Relaxed structures from a DFT study of these cases:
- a 2-atom Ru cluster on Ta(110)
- a single Ru adatom on Ta(110)
- a 3-atom Ru cluster on Ta(110)
- a 4-atom Ru cluster on Ta(110)
- a 5-atom Ru cluster on Ta(110)
- a 6-atom Ru cluster on Ta(110)

They can include metastable forms and reference structures, such as a clean host or a free molecule. Learned potentials proposed many of the starting structures, and made any amorphous part.

A slab (Ru3Ta96), relaxed in RPBE with the first 48 atoms held:
99
Lattice="11.5673 -8.1793 0 7.7115 10.9058 0 0 0 25.8483" pbc="T T F"
Ta 7.712 -5.453 2.027
Ta 10.603 -5.452 2.027
Ta 3.856 -2.727 2.027
Ta 6.748 -2.727 2.027
Ta 9.64 -2.727 2.027
Ta 12.531 -2.727 2.027
Ta 0 0 2.027
Ta 2.892 0 2.027
Ta 5.784 0 2.027
Ta 8.676 0 2.027
Ta 11.567 0 2.027
Ta 14.459 0 2.027
Ta 1.928 2.727 2.027
Ta 4.82 2.727 2.027
Ta 7.712 2.727 2.027
Ta 10.603 2.727 2.027
Ta 13.495 2.727 2.027
Ta 16.387 2.727 2.027
Ta 3.856 5.452 2.027
Ta 6.748 5.452 2.027
Ta 9.64 5.452 2.027
Ta 12.531 5.452 2.027
Ta 5.784 8.179 2.027
Ta 8.676 8.179 2.027
Ta 9.64 -6.816 4.388
Ta 5.784 -4.09 4.388
Ta 8.676 -4.09 4.388
Ta 11.567 -4.09 4.388
Ta 1.928 -1.363 4.388
Ta 4.82 -1.363 4.388
Ta 7.712 -1.363 4.388
Ta 10.603 -1.363 4.388
Ta 13.495 -1.363 4.388
Ta 0.964 1.363 4.388
Ta 3.856 1.363 4.388
Ta 6.748 1.363 4.388
Ta 9.64 1.363 4.388
Ta 12.531 1.363 4.388
Ta 15.423 1.363 4.388
Ta 2.892 4.09 4.388
Ta 5.784 4.09 4.388
Ta 8.676 4.09 4.388
Ta 11.567 4.09 4.388
Ta 14.459 4.09 4.388
Ta 4.82 6.816 4.388
Ta 7.712 6.816 4.388
Ta 10.603 6.816 4.388
Ta 6.748 9.542 4.388
Ta 7.713 -5.451 6.68
Ta 10.604 -5.453 6.686
Ta 9.664 -2.708 6.743
Ta 12.559 -2.704 6.73
Ta 8.667 -0.001 6.741
Ta 11.563 -0.001 6.735
Ta 14.459 0 6.734
Ta 1.927 2.724 6.679
Ta 4.82 2.724 6.744
Ta 7.717 2.723 6.727
Ta 10.606 2.731 6.726
Ta 13.474 2.702 6.7
Ta 16.359 2.704 6.73
Ta 19.255 2.708 6.742
Ta 6.746 5.448 6.726
Ta 3.877 5.478 6.7
Ta 9.634 5.457 6.727
Ta 12.531 5.456 6.745
Ta 5.788 8.18 6.735
Ta 8.684 8.181 6.741
Ta 3.865 -2.732 6.769
Ta 6.75 -2.729 6.778
Ta 2.889 0.003 6.778
Ta 5.775 0.006 6.769
Ta 8.653 -4.075 9.042
Ta 11.572 -4.075 9.046
Ta 4.82 -1.363 9.045
Ta 7.663 -1.324 9.027
Ta 10.561 -1.322 9.021
Ta 13.474 -1.325 9.014
Ta 0.986 1.348 9.04
Ta 15.444 1.324 9.014
Ta 6.785 1.369 9.007
Ta 9.653 1.384 8.981
Ta 12.528 1.366 8.984
Ta 2.904 4.101 8.982
Ta 5.817 4.063 9.007
Ta 8.676 4.09 8.992
Ta 11.534 4.116 9.007
Ta 14.447 4.078 8.982
Ta 17.346 4.075 9.046
Ta 4.824 6.813 8.984
Ta 7.698 6.796 8.981
Ta 10.566 6.81 9.007
Ta 6.79 9.501 9.02
Ta 9.689 9.504 9.027
Ta 3.88 1.385 9.108
Ta 13.47 6.795 9.108
Ru 10.601 -5.45 10.816
Ru 1.987 2.72 10.796
Ru 15.359 5.461 10.797

A slab (Ru3Ta96), relaxed in PBEsol with the first 48 atoms held:
99
Lattice="11.3674 -8.038 0 7.5783 10.7173 0 0 0 25.4016" pbc="T T F"
Ta 7.579 -5.358 1.992
Ta 10.42 -5.358 1.992
Ta 3.789 -2.68 1.992
Ta 6.631 -2.68 1.992
Ta 9.473 -2.68 1.992
Ta 12.314 -2.68 1.992
Ta 0 0 1.992
Ta 2.842 0 1.992
Ta 5.684 0 1.992
Ta 8.526 0 1.992
Ta 11.367 0 1.992
Ta 14.209 0 1.992
Ta 1.895 2.68 1.992
Ta 4.737 2.68 1.992
Ta 7.579 2.68 1.992
Ta 10.42 2.68 1.992
Ta 13.262 2.68 1.992
Ta 16.104 2.68 1.992
Ta 3.789 5.358 1.992
Ta 6.631 5.358 1.992
Ta 9.473 5.358 1.992
Ta 12.314 5.358 1.992
Ta 5.684 8.038 1.992
Ta 8.526 8.038 1.992
Ta 9.473 -6.698 4.312
Ta 5.684 -4.019 4.312
Ta 8.526 -4.019 4.312
Ta 11.367 -4.019 4.312
Ta 1.895 -1.34 4.312
Ta 4.737 -1.34 4.312
Ta 7.579 -1.34 4.312
Ta 10.42 -1.34 4.312
Ta 13.262 -1.34 4.312
Ta 0.947 1.34 4.312
Ta 3.789 1.34 4.312
Ta 6.631 1.34 4.312
Ta 9.473 1.34 4.312
Ta 12.314 1.34 4.312
Ta 15.156 1.34 4.312
Ta 2.842 4.019 4.312
Ta 5.684 4.019 4.312
Ta 8.526 4.019 4.312
Ta 11.367 4.019 4.312
Ta 14.209 4.019 4.312
Ta 4.737 6.698 4.312
Ta 7.579 6.698 4.312
Ta 10.42 6.698 4.312
Ta 6.631 9.378 4.312
Ta 7.577 -5.353 6.565
Ta 10.42 -5.359 6.566
Ta 9.494 -2.66 6.628
Ta 12.337 -2.66 6.615
Ta 5.674 0.006 6.65
Ta 8.517 -0.002 6.62
Ta 11.365 -0.001 6.616
Ta 14.209 0 6.614
Ta 1.897 2.674 6.564
Ta 4.739 2.673 6.625
Ta 7.584 2.676 6.607
Ta 10.423 2.683 6.606
Ta 13.243 2.657 6.588
Ta 16.081 2.66 6.615
Ta 18.925 2.66 6.627
Ta 3.808 5.381 6.588
Ta 6.628 5.354 6.606
Ta 9.468 5.362 6.607
Ta 12.313 5.365 6.625
Ta 5.687 8.039 6.616
Ta 8.535 8.04 6.62
Ta 3.8 -2.686 6.65
Ta 6.631 -2.679 6.659
Ta 2.843 -0.001 6.658
Ta 12.309 1.34 8.837
Ta 9.483 1.357 8.828
Ta 2.856 4.027 8.831
Ta 8.526 4.019 8.841
Ta 14.196 4.009 8.83
Ta 4.743 6.697 8.837
Ta 7.569 6.68 8.828
Ta 8.499 -3.997 8.886
Ta 11.367 -4.001 8.888
Ta 4.737 -1.34 8.889
Ta 7.528 -1.295 8.878
Ta 10.378 -1.294 8.876
Ta 13.243 -1.304 8.861
Ta 0.975 1.316 8.885
Ta 6.663 1.346 8.856
Ta 15.176 1.304 8.862
Ta 5.716 3.992 8.857
Ta 11.335 4.045 8.856
Ta 17.052 3.999 8.888
Ta 10.389 6.691 8.856
Ta 6.675 9.331 8.875
Ta 9.524 9.333 8.879
Ta 3.814 1.359 8.955
Ta 13.237 6.678 8.954
Ru 10.423 -5.361 10.636
Ru 13.257 -5.335 10.619
Ru 15.165 5.33 10.618

A slab (Ru4Ta96), relaxed in r2SCAN+rVV10 with the first 48 atoms held:
100
Lattice="11.4114 -8.0691 0 7.6076 10.7588 0 0 0 25.5" pbc="T T F"
Ta 7.608 -5.379 2
Ta 10.46 -5.379 2
Ta 3.804 -2.69 2
Ta 6.657 -2.69 2
Ta 9.51 -2.69 2
Ta 12.362 -2.69 2
Ta 0 0 2
Ta 2.853 0 2
Ta 5.706 0 2
Ta 8.559 0 2
Ta 11.411 0 2
Ta 14.264 0 2
Ta 1.902 2.69 2
Ta 4.755 2.69 2
Ta 7.608 2.69 2
Ta 10.46 2.69 2
Ta 13.313 2.69 2
Ta 16.166 2.69 2
Ta 3.804 5.379 2
Ta 6.657 5.379 2
Ta 9.51 5.379 2
Ta 12.362 5.379 2
Ta 5.706 8.069 2
Ta 8.559 8.069 2
Ta 9.51 -6.724 4.329
Ta 5.706 -4.035 4.329
Ta 8.559 -4.035 4.329
Ta 11.411 -4.035 4.329
Ta 1.902 -1.345 4.329
Ta 4.755 -1.345 4.329
Ta 7.608 -1.345 4.329
Ta 10.46 -1.345 4.329
Ta 13.313 -1.345 4.329
Ta 0.951 1.345 4.329
Ta 3.804 1.345 4.329
Ta 6.657 1.345 4.329
Ta 9.51 1.345 4.329
Ta 12.362 1.345 4.329
Ta 15.215 1.345 4.329
Ta 2.853 4.035 4.329
Ta 5.706 4.035 4.329
Ta 8.559 4.035 4.329
Ta 11.411 4.035 4.329
Ta 14.264 4.035 4.329
Ta 4.755 6.724 4.329
Ta 7.608 6.724 4.329
Ta 10.46 6.724 4.329
Ta 6.657 9.414 4.329
Ta 6.656 -2.677 6.592
Ta 9.512 -2.689 6.601
Ta 12.366 -2.689 6.609
Ta 11.439 0.024 6.628
Ta 14.278 0.021 6.615
Ta 17.113 -0.002 6.635
Ta 1.897 2.683 6.6
Ta 10.455 2.688 6.645
Ta 13.312 2.685 6.639
Ta 16.164 2.685 6.637
Ta 3.823 5.405 6.626
Ta 6.663 5.372 6.634
Ta 9.511 5.385 6.625
Ta 12.345 5.356 6.613
Ta 15.189 5.357 6.641
Ta 8.559 8.075 6.639
Ta 7.591 10.733 6.618
Ta 10.438 -5.396 6.677
Ta 3.802 -2.689 6.657
Ta 2.86 -0.004 6.682
Ta 5.701 0.005 6.711
Ta 8.581 0.019 6.655
Ta 4.748 2.691 6.68
Ta 7.605 2.687 6.653
Ta 8.551 -4.048 8.928
Ta 7.59 -1.326 8.926
Ta 10.467 -1.296 8.912
Ta 13.321 -1.327 8.91
Ta 0.945 1.308 8.874
Ta 15.221 1.336 8.88
Ta 6.639 1.376 8.95
Ta 9.471 1.399 8.929
Ta 12.333 1.376 8.917
Ta 5.767 4.011 8.895
Ta 11.422 4.032 8.883
Ta 14.278 3.995 8.909
Ta 17.103 3.979 8.937
Ta 2.894 4.065 8.898
Ta 8.582 4.062 8.87
Ta 4.785 6.713 8.913
Ta 7.604 6.731 8.878
Ta 10.415 6.741 8.896
Ta 13.302 6.707 8.868
Ta 6.642 9.387 8.874
Ta 9.52 9.392 8.925
Ta 11.435 -4.045 9.006
Ta 4.75 -1.376 9.015
Ta 3.776 1.355 9.032
Ru 1.953 2.667 10.636
Ru 6.657 -2.715 10.662
Ru 9.545 -2.663 10.669
Ru 12.352 -2.666 10.748

A slab (Ru4Ta96), relaxed in r2SCAN+rVV10 with the first 48 atoms held:
100
Lattice="11.4114 -8.0691 0 7.6076 10.7588 0 0 0 25.5" pbc="T T F"
Ta 7.608 -5.379 2
Ta 10.46 -5.379 2
Ta 3.804 -2.69 2
Ta 6.657 -2.69 2
Ta 9.51 -2.69 2
Ta 12.362 -2.69 2
Ta 0 0 2
Ta 2.853 0 2
Ta 5.706 0 2
Ta 8.559 0 2
Ta 11.411 0 2
Ta 14.264 0 2
Ta 1.902 2.69 2
Ta 4.755 2.69 2
Ta 7.608 2.69 2
Ta 10.46 2.69 2
Ta 13.313 2.69 2
Ta 16.166 2.69 2
Ta 3.804 5.379 2
Ta 6.657 5.379 2
Ta 9.51 5.379 2
Ta 12.362 5.379 2
Ta 5.706 8.069 2
Ta 8.559 8.069 2
Ta 9.51 -6.724 4.329
Ta 5.706 -4.035 4.329
Ta 8.559 -4.035 4.329
Ta 11.411 -4.035 4.329
Ta 1.902 -1.345 4.329
Ta 4.755 -1.345 4.329
Ta 7.608 -1.345 4.329
Ta 10.46 -1.345 4.329
Ta 13.313 -1.345 4.329
Ta 0.951 1.345 4.329
Ta 3.804 1.345 4.329
Ta 6.657 1.345 4.329
Ta 9.51 1.345 4.329
Ta 12.362 1.345 4.329
Ta 15.215 1.345 4.329
Ta 2.853 4.035 4.329
Ta 5.706 4.035 4.329
Ta 8.559 4.035 4.329
Ta 11.411 4.035 4.329
Ta 14.264 4.035 4.329
Ta 4.755 6.724 4.329
Ta 7.608 6.724 4.329
Ta 10.46 6.724 4.329
Ta 6.657 9.414 4.329
Ta 7.607 -5.376 6.594
Ta 10.461 -5.383 6.594
Ta 9.535 -2.673 6.649
Ta 12.381 -2.668 6.634
Ta 15.232 -2.661 6.605
Ta 11.408 -0.001 6.648
Ta 14.267 0.001 6.648
Ta 1.904 2.687 6.582
Ta 4.759 2.688 6.642
Ta 7.615 2.691 6.641
Ta 10.444 2.662 6.605
Ta 13.294 2.668 6.634
Ta 16.141 2.673 6.649
Ta 6.65 5.378 6.641
Ta 9.505 5.381 6.642
Ta 12.361 5.383 6.582
Ta 6.68 -2.661 6.656
Ta 2.85 0.005 6.689
Ta 5.691 0.007 6.675
Ta 8.55 -0.004 6.651
Ta 18.996 2.661 6.656
Ta 5.714 8.073 6.651
Ta 8.573 8.062 6.675
Ta 11.415 8.065 6.689
Ta 8.536 -4.013 8.935
Ta 11.415 -4.022 8.937
Ta 4.729 -1.323 8.946
Ta 7.56 -1.297 8.943
Ta 10.408 -1.305 8.922
Ta 13.279 -1.319 8.909
Ta 0.982 1.332 8.911
Ta 6.7 1.35 8.897
Ta 12.397 1.32 8.909
Ta 15.268 1.305 8.922
Ta 9.523 1.364 8.874
Ta 5.739 3.996 8.903
Ta 11.394 4.011 8.864
Ta 14.26 4.022 8.937
Ta 17.14 4.014 8.935
Ta 2.871 4.059 8.864
Ta 8.525 4.073 8.904
Ta 4.741 6.705 8.874
Ta 7.564 6.72 8.897
Ta 13.282 6.737 8.911
Ta 6.704 9.366 8.943
Ta 9.536 9.393 8.946
Ta 3.839 1.372 8.988
Ta 10.425 6.697 8.988
Ru 1.96 2.68 10.645
Ru 12.304 5.39 10.645
Ru 7.634 -5.392 10.693
Ru 10.434 -5.367 10.693

A slab (Ru4Ta96), relaxed in RPBE with the first 48 atoms held:
100
Lattice="11.5673 -8.1793 0 7.7115 10.9058 0 0 0 25.8483" pbc="T T F"
Ta 7.712 -5.453 2.027
Ta 10.603 -5.452 2.027
Ta 3.856 -2.727 2.027
Ta 6.748 -2.727 2.027
Ta 9.64 -2.727 2.027
Ta 12.531 -2.727 2.027
Ta 0 0 2.027
Ta 2.892 0 2.027
Ta 5.784 0 2.027
Ta 8.676 0 2.027
Ta 11.567 0 2.027
Ta 14.459 0 2.027
Ta 1.928 2.727 2.027
Ta 4.82 2.727 2.027
Ta 7.712 2.727 2.027
Ta 10.603 2.727 2.027
Ta 13.495 2.727 2.027
Ta 16.387 2.727 2.027
Ta 3.856 5.452 2.027
Ta 6.748 5.452 2.027
Ta 9.64 5.452 2.027
Ta 12.531 5.452 2.027
Ta 5.784 8.179 2.027
Ta 8.676 8.179 2.027
Ta 9.64 -6.816 4.388
Ta 5.784 -4.09 4.388
Ta 8.676 -4.09 4.388
Ta 11.567 -4.09 4.388
Ta 1.928 -1.363 4.388
Ta 4.82 -1.363 4.388
Ta 7.712 -1.363 4.388
Ta 10.603 -1.363 4.388
Ta 13.495 -1.363 4.388
Ta 0.964 1.363 4.388
Ta 3.856 1.363 4.388
Ta 6.748 1.363 4.388
Ta 9.64 1.363 4.388
Ta 12.531 1.363 4.388
Ta 15.423 1.363 4.388
Ta 2.892 4.09 4.388
Ta 5.784 4.09 4.388
Ta 8.676 4.09 4.388
Ta 11.567 4.09 4.388
Ta 14.459 4.09 4.388
Ta 4.82 6.816 4.388
Ta 7.712 6.816 4.388
Ta 10.603 6.816 4.388
Ta 6.748 9.542 4.388
Ta 13.488 -5.458 6.694
Ta 6.748 -2.715 6.686
Ta 9.643 -2.726 6.696
Ta 12.534 -2.726 6.703
Ta 8.698 0.018 6.744
Ta 11.593 0.023 6.72
Ta 14.472 0.02 6.708
Ta 7.708 2.725 6.745
Ta 10.598 2.727 6.736
Ta 13.492 2.722 6.73
Ta 16.383 2.722 6.729
Ta 6.753 5.447 6.726
Ta 12.514 5.431 6.704
Ta 15.397 5.431 6.732
Ta 3.872 5.478 6.716
Ta 9.641 5.458 6.718
Ta 5.78 8.176 6.726
Ta 8.677 8.184 6.731
Ta 7.695 10.881 6.71
Ta 10.58 -5.47 6.765
Ta 3.857 -2.725 6.751
Ta 2.899 -0.002 6.774
Ta 5.78 0.003 6.802
Ta 4.811 2.727 6.773
Ta 13.494 -1.351 9.028
Ta 10.606 -1.32 9.039
Ta 0.96 1.331 8.996
Ta 9.601 1.413 9.025
Ta 12.501 1.393 9.019
Ta 15.429 1.354 8.987
Ta 17.336 4.039 9.035
Ta 2.929 4.119 9.024
Ta 5.84 4.07 9.001
Ta 8.696 4.119 8.981
Ta 11.576 4.089 8.988
Ta 14.471 4.052 9.011
Ta 4.844 6.805 9.014
Ta 7.71 6.822 8.989
Ta 10.562 6.832 9.002
Ta 13.489 6.802 8.99
Ta 6.734 9.518 8.982
Ta 9.655 9.521 9.026
Ta 8.67 -4.098 9.053
Ta 11.589 -4.103 9.132
Ta 4.82 -1.392 9.127
Ta 7.697 -1.348 9.051
Ta 3.826 1.372 9.144
Ta 6.726 1.392 9.05
Ru 6.736 -2.742 10.812
Ru 9.67 -2.7 10.824
Ru 1.994 2.69 10.785
Ru 12.51 -2.7 10.894

A slab (Ru4Ta96), relaxed in PBEsol with the first 48 atoms held:
100
Lattice="11.3674 -8.038 0 7.5783 10.7173 0 0 0 25.4016" pbc="T T F"
Ta 7.579 -5.358 1.992
Ta 10.42 -5.358 1.992
Ta 3.789 -2.68 1.992
Ta 6.631 -2.68 1.992
Ta 9.473 -2.68 1.992
Ta 12.314 -2.68 1.992
Ta 0 0 1.992
Ta 2.842 0 1.992
Ta 5.684 0 1.992
Ta 8.526 0 1.992
Ta 11.367 0 1.992
Ta 14.209 0 1.992
Ta 1.895 2.68 1.992
Ta 4.737 2.68 1.992
Ta 7.579 2.68 1.992
Ta 10.42 2.68 1.992
Ta 13.262 2.68 1.992
Ta 16.104 2.68 1.992
Ta 3.789 5.358 1.992
Ta 6.631 5.358 1.992
Ta 9.473 5.358 1.992
Ta 12.314 5.358 1.992
Ta 5.684 8.038 1.992
Ta 8.526 8.038 1.992
Ta 9.473 -6.698 4.312
Ta 5.684 -4.019 4.312
Ta 8.526 -4.019 4.312
Ta 11.367 -4.019 4.312
Ta 1.895 -1.34 4.312
Ta 4.737 -1.34 4.312
Ta 7.579 -1.34 4.312
Ta 10.42 -1.34 4.312
Ta 13.262 -1.34 4.312
Ta 0.947 1.34 4.312
Ta 3.789 1.34 4.312
Ta 6.631 1.34 4.312
Ta 9.473 1.34 4.312
Ta 12.314 1.34 4.312
Ta 15.156 1.34 4.312
Ta 2.842 4.019 4.312
Ta 5.684 4.019 4.312
Ta 8.526 4.019 4.312
Ta 11.367 4.019 4.312
Ta 14.209 4.019 4.312
Ta 4.737 6.698 4.312
Ta 7.579 6.698 4.312
Ta 10.42 6.698 4.312
Ta 6.631 9.378 4.312
Ta 10.4 -5.375 6.643
Ta 3.79 -2.675 6.632
Ta 6.63 -2.665 6.57
Ta 9.476 -2.679 6.577
Ta 12.318 -2.681 6.584
Ta 8.545 0.02 6.626
Ta 11.391 0.021 6.603
Ta 14.219 0.015 6.596
Ta 17.047 -0.003 6.607
Ta 1.892 2.67 6.578
Ta 7.575 2.677 6.624
Ta 10.416 2.678 6.616
Ta 13.26 2.674 6.611
Ta 16.102 2.674 6.609
Ta 12.301 5.339 6.59
Ta 15.136 5.338 6.614
Ta 3.807 5.381 6.598
Ta 6.636 5.352 6.607
Ta 9.476 5.365 6.599
Ta 8.528 8.043 6.612
Ta 7.566 10.694 6.596
Ta 2.855 -0.002 6.657
Ta 5.678 0.005 6.685
Ta 4.73 2.679 6.655
Ta 0.943 1.303 8.849
Ta 15.162 1.331 8.837
Ta 8.546 4.044 8.829
Ta 11.377 4.018 8.84
Ta 7.575 6.704 8.836
Ta 13.253 6.684 8.839
Ta 6.62 9.354 8.835
Ta 8.516 -4.033 8.895
Ta 7.567 -1.315 8.89
Ta 10.429 -1.294 8.881
Ta 13.264 -1.331 8.886
Ta 6.61 1.371 8.901
Ta 9.437 1.389 8.882
Ta 12.289 1.364 8.868
Ta 5.742 4 8.853
Ta 14.224 3.982 8.862
Ta 17.039 3.969 8.883
Ta 2.883 4.052 8.863
Ta 4.759 6.689 8.866
Ta 10.381 6.715 8.853
Ta 9.489 9.359 8.878
Ta 11.38 -4.041 8.957
Ta 4.737 -1.365 8.979
Ta 3.761 1.353 8.995
Ru 6.647 -2.696 10.628
Ru 9.512 -2.657 10.642
Ru 1.929 2.685 10.607
Ru 12.282 -2.695 10.716

A slab (Ru5Ta96, net moment 0.9 μB), relaxed in r2SCAN+rVV10 with the first 48 atoms held:
101
Lattice="11.4114 -8.0691 0 7.6076 10.7588 0 0 0 25.5" pbc="T T F"
Ta 7.608 -5.379 2
Ta 10.46 -5.379 2
Ta 3.804 -2.69 2
Ta 6.657 -2.69 2
Ta 9.51 -2.69 2
Ta 12.362 -2.69 2
Ta 0 0 2
Ta 2.853 0 2
Ta 5.706 0 2
Ta 8.559 0 2
Ta 11.411 0 2
Ta 14.264 0 2
Ta 1.902 2.69 2
Ta 4.755 2.69 2
Ta 7.608 2.69 2
Ta 10.46 2.69 2
Ta 13.313 2.69 2
Ta 16.166 2.69 2
Ta 3.804 5.379 2
Ta 6.657 5.379 2
Ta 9.51 5.379 2
Ta 12.362 5.379 2
Ta 5.706 8.069 2
Ta 8.559 8.069 2
Ta 9.51 -6.724 4.329
Ta 5.706 -4.035 4.329
Ta 8.559 -4.035 4.329
Ta 11.411 -4.035 4.329
Ta 1.902 -1.345 4.329
Ta 4.755 -1.345 4.329
Ta 7.608 -1.345 4.329
Ta 10.46 -1.345 4.329
Ta 13.313 -1.345 4.329
Ta 0.951 1.345 4.329
Ta 3.804 1.345 4.329
Ta 6.657 1.345 4.329
Ta 9.51 1.345 4.329
Ta 12.362 1.345 4.329
Ta 15.215 1.345 4.329
Ta 2.853 4.035 4.329
Ta 5.706 4.035 4.329
Ta 8.559 4.035 4.329
Ta 11.411 4.035 4.329
Ta 14.264 4.035 4.329
Ta 4.755 6.724 4.329
Ta 7.608 6.724 4.329
Ta 10.46 6.724 4.329
Ta 6.657 9.414 4.329
Ta 7.629 -5.359 6.65
Ta 10.461 -5.379 6.649
Ta 13.33 -5.352 6.608
Ta 6.664 -2.676 6.631
Ta 9.5 -2.691 6.644
Ta 12.364 -2.692 6.634
Ta 2.865 0.031 6.641
Ta 5.711 -0.002 6.634
Ta 8.552 0 6.626
Ta 11.401 -0.033 6.611
Ta 4.765 2.693 6.636
Ta 7.598 2.675 6.627
Ta 10.448 2.658 6.641
Ta 13.316 2.69 6.6
Ta 19.012 2.689 6.599
Ta 6.643 5.35 6.627
Ta 9.514 5.369 6.618
Ta 12.369 5.393 6.621
Ta 8.556 8.063 6.599
Ta 3.81 -2.659 6.661
Ta 14.268 -0.001 6.655
Ta 16.165 2.69 6.713
Ta 3.809 5.383 6.651
Ta 5.689 8.043 6.673
Ta 8.56 -4.026 8.936
Ta 11.371 -4.002 8.891
Ta 13.349 -1.381 8.887
Ta 1.913 -1.329 8.929
Ta 4.795 -1.332 8.934
Ta 7.628 -1.329 8.873
Ta 10.456 -1.344 8.887
Ta 3.86 1.344 8.911
Ta 6.658 1.337 8.889
Ta 9.469 1.314 8.925
Ta 12.34 1.305 8.867
Ta 18.055 1.349 8.947
Ta 0.975 1.369 8.868
Ta 2.851 4.021 8.882
Ta 5.681 4.037 8.906
Ta 8.559 4.034 8.942
Ta 14.281 4.053 8.926
Ta 7.578 6.701 8.915
Ta 9.567 -6.704 9.008
Ta 5.713 -4.037 8.951
Ta 16.14 -1.347 8.961
Ta 15.151 1.345 9.03
Ta 11.404 3.992 8.957
Ta 10.475 6.734 8.972
Ru 0.034 0.018 10.67
Ru 13.299 2.668 10.656
Ru 8.56 8.027 10.679
Ru 12.294 5.331 10.767
Ru 9.559 5.43 10.785

A slab (Ru5Ta96), relaxed in r2SCAN+rVV10 with the first 48 atoms held:
101
Lattice="11.4114 -8.0691 0 7.6076 10.7588 0 0 0 25.5" pbc="T T F"
Ta 7.608 -5.379 2
Ta 10.46 -5.379 2
Ta 3.804 -2.69 2
Ta 6.657 -2.69 2
Ta 9.51 -2.69 2
Ta 12.362 -2.69 2
Ta 0 0 2
Ta 2.853 0 2
Ta 5.706 0 2
Ta 8.559 0 2
Ta 11.411 0 2
Ta 14.264 0 2
Ta 1.902 2.69 2
Ta 4.755 2.69 2
Ta 7.608 2.69 2
Ta 10.46 2.69 2
Ta 13.313 2.69 2
Ta 16.166 2.69 2
Ta 3.804 5.379 2
Ta 6.657 5.379 2
Ta 9.51 5.379 2
Ta 12.362 5.379 2
Ta 5.706 8.069 2
Ta 8.559 8.069 2
Ta 9.51 -6.724 4.329
Ta 5.706 -4.035 4.329
Ta 8.559 -4.035 4.329
Ta 11.411 -4.035 4.329
Ta 1.902 -1.345 4.329
Ta 4.755 -1.345 4.329
Ta 7.608 -1.345 4.329
Ta 10.46 -1.345 4.329
Ta 13.313 -1.345 4.329
Ta 0.951 1.345 4.329
Ta 3.804 1.345 4.329
Ta 6.657 1.345 4.329
Ta 9.51 1.345 4.329
Ta 12.362 1.345 4.329
Ta 15.215 1.345 4.329
Ta 2.853 4.035 4.329
Ta 5.706 4.035 4.329
Ta 8.559 4.035 4.329
Ta 11.411 4.035 4.329
Ta 14.264 4.035 4.329
Ta 4.755 6.724 4.329
Ta 7.608 6.724 4.329
Ta 10.46 6.724 4.329
Ta 6.657 9.414 4.329
Ta 10.463 -5.374 6.647
Ta 3.812 -2.664 6.643
Ta 6.657 -2.695 6.65
Ta 9.483 -2.712 6.612
Ta 12.36 -2.695 6.646
Ta 2.87 0.022 6.63
Ta 5.706 0 6.648
Ta 8.541 -0.022 6.63
Ta 11.416 -0.002 6.576
Ta 1.928 2.712 6.612
Ta 4.755 2.696 6.65
Ta 7.599 2.664 6.644
Ta 10.465 2.692 6.594
Ta 19.014 2.691 6.576
Ta 6.64 5.344 6.649
Ta 9.51 5.379 6.594
Ta 12.379 5.415 6.649
Ta 8.555 8.067 6.594
Ta 7.619 -5.388 6.677
Ta 15.204 -2.681 6.677
Ta 14.259 0.007 6.681
Ta 13.328 2.725 6.661
Ta 16.171 2.682 6.68
Ta 5.691 8.034 6.661
Ta 12.37 -6.703 8.864
Ta 5.766 -4.061 8.94
Ta 8.546 -3.994 8.906
Ta 11.411 -4.035 8.929
Ta 4.802 -1.382 8.92
Ta 10.452 -1.366 8.864
Ta 1.912 -1.335 8.943
Ta 7.585 -1.306 8.906
Ta 3.826 1.306 8.906
Ta 9.499 1.336 8.943
Ta 12.384 1.324 8.906
Ta 15.215 1.345 8.948
Ta 6.609 1.383 8.921
Ta 18.047 1.365 8.907
Ta 2.865 3.994 8.906
Ta 8.533 4.044 8.941
Ta 11.437 4.019 8.933
Ta 5.647 4.061 8.94
Ta 7.582 6.739 8.934
Ta 10.487 6.715 8.94
Ta 9.519 -6.687 8.984
Ta 13.304 -1.383 8.984
Ta 16.135 -1.343 8.967
Ta 14.295 4.033 8.967
Ru 11.359 -8.009 10.642
Ru 11.463 -0.059 10.643
Ru 10.454 2.71 10.698
Ru 9.511 5.38 10.703
Ru 8.567 8.047 10.698
